Relaxed structures: Mo(110) on TaN(10−11) (ε-TaN structure)

The metal film is strained to fit the substrate, and the learned potential PET-MAD placed it. DFT then relaxed the substrate's upper half and the film's two nearest planes, with the rest of the film rigid.

The substrate's slab alone (36 N and 36 Ta atoms), relaxed in r2SCAN+rVV10:
72
Lattice="-2.264 4.6691 0 -15.5754 -4.6691 0 0 0 28.5076" pbc="T T F"
N -15.72 -2.95 5.5
N -12.038 1.719 5.5
N -6.091 1.719 5.5
Ta -11.659 -2.812 6.058
Ta -7.976 1.857 6.058
Ta -2.03 1.857 6.058
N -15.56 0.445 6.328
N -9.614 0.445 6.328
N -3.667 0.445 6.328
Ta -14.816 -1.421 6.386
Ta -8.869 -1.421 6.386
Ta -5.187 3.248 6.386
Ta -15.36 -4.6 6.712
Ta -11.678 0.069 6.712
Ta -5.731 0.069 6.712
N -12.992 -1.648 7.314
N -7.045 -1.648 7.314
N -3.363 3.021 7.314
N -13.342 1.048 7.854
N -7.396 1.048 7.854
N -1.449 1.048 7.854
Ta -13.176 -3.505 8.383
Ta -9.494 1.164 8.383
Ta -3.547 1.164 8.383
Ta -16.145 -2.048 8.793
Ta -10.199 -2.048 8.793
N -17.042 -0.227 8.791
N -11.096 -0.227 8.791
N -5.149 -0.227 8.791
Ta -6.516 2.621 8.793
Ta -13.171 -0.623 9.193
Ta -7.224 -0.623 9.193
Ta -3.542 4.046 9.193
N -14.37 -2.333 9.752
N -8.424 -2.334 9.752
N -4.741 2.336 9.752
N -14.773 0.354 10.275
N -8.827 0.354 10.275
N -2.88 0.354 10.275
Ta -14.594 -4.198 10.835
Ta -10.912 0.472 10.835
Ta -4.966 0.472 10.835
Ta -11.634 -2.745 11.234
N -12.509 -0.912 11.237
N -6.562 -0.912 11.237
Ta -7.951 1.924 11.234
Ta -2.005 1.924 11.234
N -2.88 3.757 11.237
Ta -14.593 -1.308 11.644
Ta -8.646 -1.309 11.644
Ta -4.964 3.361 11.644
N -15.8 -3.028 12.174
N -12.117 1.641 12.174
N -6.171 1.641 12.174
N -16.164 -0.305 12.714
N -10.218 -0.305 12.714
N -4.272 -0.305 12.714
Ta -12.379 -0.274 13.316
Ta -6.433 -0.274 13.316
Ta -2.751 4.395 13.316
Ta -12.95 -3.401 13.642
Ta -9.267 1.268 13.642
Ta -3.321 1.268 13.642
N -13.953 -1.66 13.7
N -8.007 -1.66 13.7
N -4.324 3.009 13.7
Ta -16.076 -2.072 13.97
Ta -10.129 -2.072 13.97
Ta -6.447 2.597 13.97
N -13.452 1.032 14.527
N -7.506 1.032 14.527
N -1.56 1.032 14.527

The strained film alone (48 Mo atoms), relaxed in r2SCAN+rVV10:
48
Lattice="-2.264 4.6691 0 -15.5754 -4.6691 0 0 0 28.5076" pbc="T T F"
Mo -14.531 -2.955 16.778
Mo -10.071 -2.955 16.778
Mo -16.772 -1.399 16.778
Mo -12.312 -1.399 16.778
Mo -7.852 -1.399 16.778
Mo -14.553 0.157 16.778
Mo -10.093 0.157 16.778
Mo -5.634 0.157 16.778
Mo -1.174 0.157 16.778
Mo -7.875 1.714 16.778
Mo -3.415 1.714 16.778
Mo -5.656 3.27 16.778
Mo -12.301 -2.955 18.915
Mo -14.543 -1.399 18.915
Mo -10.083 -1.399 18.915
Mo -5.623 -1.399 18.915
Mo -16.784 0.157 18.915
Mo -12.324 0.157 18.915
Mo -7.864 0.157 18.915
Mo -3.404 0.157 18.915
Mo -10.106 1.714 18.915
Mo -5.646 1.714 18.915
Mo -1.186 1.714 18.915
Mo -3.427 3.27 18.915
Mo -14.53 -2.955 21.138
Mo -10.07 -2.955 21.138
Mo -16.771 -1.398 21.138
Mo -12.311 -1.398 21.138
Mo -7.851 -1.398 21.138
Mo -14.553 0.158 21.138
Mo -10.093 0.158 21.138
Mo -5.633 0.158 21.138
Mo -1.173 0.158 21.138
Mo -7.874 1.714 21.138
Mo -3.414 1.714 21.138
Mo -5.656 3.271 21.138
Mo -12.3 -2.955 23.361
Mo -14.541 -1.398 23.361
Mo -10.081 -1.398 23.361
Mo -5.621 -1.398 23.361
Mo -16.782 0.158 23.361
Mo -12.323 0.158 23.361
Mo -7.863 0.158 23.361
Mo -3.403 0.158 23.361
Mo -10.104 1.714 23.361
Mo -5.644 1.714 23.361
Mo -1.184 1.714 23.361
Mo -3.426 3.271 23.361
